Relaxed crystal structures

HSF (P21), relaxed in r2SCAN+D4:
{"group": "P2_1", "cell": {"a": 5.351, "b": 3.493, "c": 3.961, "beta": 96.67}, "sites": [["S", "2a", 0.12, 0, 0.8565], ["F", "2a", 0.3462, 0.2889, 0.6943], ["H", "2a", 0.2919, -0.0865, 0.1212]]}

HSF (P21), relaxed in r2SCAN:
{"group": "P2_1", "cell": {"a": 5.409, "b": 3.525, "c": 4.038, "beta": 96.84}, "sites": [["S", "2a", 0.1199, 0, 0.8579], ["F", "2a", 0.3429, 0.2839, 0.6999], ["H", "2a", 0.2886, -0.0873, 0.1192]]}

HSF (I-4), relaxed in r2SCAN+D4:
{"group": "I-4", "cell": {"a": 7.509, "c": 6.219}, "sites": [["S", "8g", 0.0539, 0.1898, 0.0218], ["F", "8g", 0.418, 0.2369, -0.0015], ["H", "8g", 0.0688, 0.2206, 0.354]]}

HSF (P-4), relaxed in r2SCAN+D4:
{"group": "P-4", "cell": {"a": 6.368, "c": 3.911}, "sites": [["S", "4h", 0.1364, 0.1934, -0.1423], ["F", "4h", 0.3922, 0.2304, -0.2918], ["H", "4h", 0.1726, 0.3323, 0.1121]]}

HSCl (P-4), relaxed in r2SCAN+D4:
{"group": "P-4", "cell": {"a": 7.509, "c": 4.02}, "sites": [["S", "4h", 0.1219, 0.1823, -0.1488], ["Cl", "4h", 0.384, 0.2425, -0.321], ["H", "4h", 0.1365, 0.297, 0.1075]]}

NSF (P1), relaxed in r2SCAN+D4:
{"group": "P1", "cell": {"a": 6.069, "b": 7.844, "c": 8.212, "alpha": 57.68, "beta": 82.45, "gamma": 113.05}, "sites": [["S", "1a", 0.165, 0, 0], ["S", "1a", 0.7464, -0.1888, 0.1436], ["S", "1a", 0.2122, 0.7387, -0.1554], ["S", "1a", 0.6312, 0.4787, 0.041], ["S", "1a", -0.0344, 0.1001, 0.4067], ["N", "1a", 0.2653, 0.9041, -0.0974], ["N", "1a", 0.6122, 0.6127, 0.1221], ["N", "1a", 0.9149, 0.5551, -0.0837], ["N", "1a", -0.1223, 0.4322, 0.6087], ["N", "1a", 0.0846, 0.5171, 0.5065], ["F", "1a", -0.017, 0.1467, 0.1534], ["F", "1a", 0.9132, 1.0163, 0.652], ["F", "1a", 0.7076, 0.8426, 0.5202], ["F", "1a", 0.1368, -0.0366, 0.4368], ["F", "1a", 0.7483, 0.1927, 0.3995]]}

NSF (Cm), relaxed in r2SCAN+D4:
{"group": "Cm", "cell": {"a": 12.858, "b": 6.556, "c": 7.373, "beta": 107.18}, "sites": [["S", "4b", 0, 0.1583, 0], ["S", "4b", 0.7535, 0.2219, -0.1199], ["S", "2a", 0.9275, 0, 0.5202], ["N", "4b", 0.878, 0.2389, -0.0683], ["N", "2a", 0.7017, 0, -0.1405], ["N", "2a", 0.6691, 0, 0.4238], ["N", "2a", 0.5843, 0, 0.3354], ["F", "2a", 0.1541, 0, 0.1007], ["F", "2a", 1.0499, 0, 0.5237], ["F", "2a", 0.8697, 0, 0.3005], ["F", "4b", 0.931, 0.2528, 0.5076]]}

NSF (P1), relaxed in r2SCAN+D4:
{"group": "P1", "cell": {"a": 6.586, "b": 8.056, "c": 6.941, "alpha": 92.24, "beta": 107.65, "gamma": 50.83}, "sites": [["S", "1a", 0.8417, 0.1583, 0], ["S", "1a", 0.3117, 0.6034, -0.2532], ["S", "1a", 0.4732, 0.6498, 0.5555], ["S", "1a", 1.0699, 0.2239, 0.7372], ["S", "1a", 0.6036, 1.023, 0.4201], ["N", "1a", 1.0629, 0.108, 0.909], ["N", "1a", -0.0171, 0.6512, 1.108], ["N", "1a", 0.8584, 0.6007, 1.0602], ["N", "1a", 0.7948, 0.4525, 0.6108], ["N", "1a", 0.5412, 0.3796, -0.096], ["F", "1a", 0.2788, 0.1249, 0.3699], ["F", "1a", -0.4885, 0.2517, 0.4683], ["F", "1a", 0.5084, 1.1306, 0.1714], ["F", "1a", 0.6754, -0.0443, 0.6808], ["F", "1a", -0.0369, 0.9524, 0.4857]]}

NSF (P1), relaxed in r2SCAN+D4:
{"group": "P1", "cell": {"a": 4.89, "b": 5.578, "c": 10.068, "alpha": 78.79, "beta": 96.49, "gamma": 82.72}, "sites": [["S", "1a", 0.046, 0.949, 0.106], ["S", "1a", 0.824, 0.0128, 0.9109], ["S", "1a", 0.8038, 0.4867, 0.221], ["S", "1a", 0.4944, 0.5817, 0.9474], ["S", "1a", 0.0671, 0.4686, 0.5886], ["N", "1a", 0.9731, 0.702, 0.196], ["N", "1a", 0.6353, 0.8082, 0.8968], ["N", "1a", 0.5813, 0.4497, 0.1038], ["N", "1a", 0.3987, 0.0893, 0.4076], ["N", "1a", 0.5664, -0.0583, 0.4048], ["F", "1a", 0.0882, 0.2875, -0.0308], ["F", "1a", 0.8899, 0.5784, 0.6874], ["F", "1a", 0.2622, 0.2493, 0.688], ["F", "1a", 0.3, 0.6505, 0.6243], ["F", "1a", 0.8339, 0.2747, 0.5752]]}

NSF (P1), relaxed in r2SCAN+rVV10:
{"group": "P1", "cell": {"a": 4.841, "b": 5.554, "c": 9.927, "alpha": 78.76, "beta": 96.26, "gamma": 82.23}, "sites": [["S", "1a", 0.046, 0.949, 0.106], ["S", "1a", 0.8228, 0.0148, 0.9079], ["S", "1a", 0.8017, 0.4852, 0.2217], ["S", "1a", 0.4907, 0.5829, 0.9441], ["S", "1a", 0.066, 0.4684, 0.5855], ["N", "1a", 0.9728, 0.7006, 0.1968], ["N", "1a", 0.6332, 0.8099, 0.8934], ["N", "1a", 0.5774, 0.4496, 0.1028], ["N", "1a", 0.3986, 0.0904, 0.4062], ["N", "1a", 0.5707, -0.0575, 0.404], ["F", "1a", 0.0878, 0.2904, -0.0328], ["F", "1a", 0.8876, 0.5806, 0.6859], ["F", "1a", 0.2654, 0.2485, 0.6865], ["F", "1a", 0.3002, 0.6517, 0.6196], ["F", "1a", 0.8315, 0.2731, 0.5743]]}
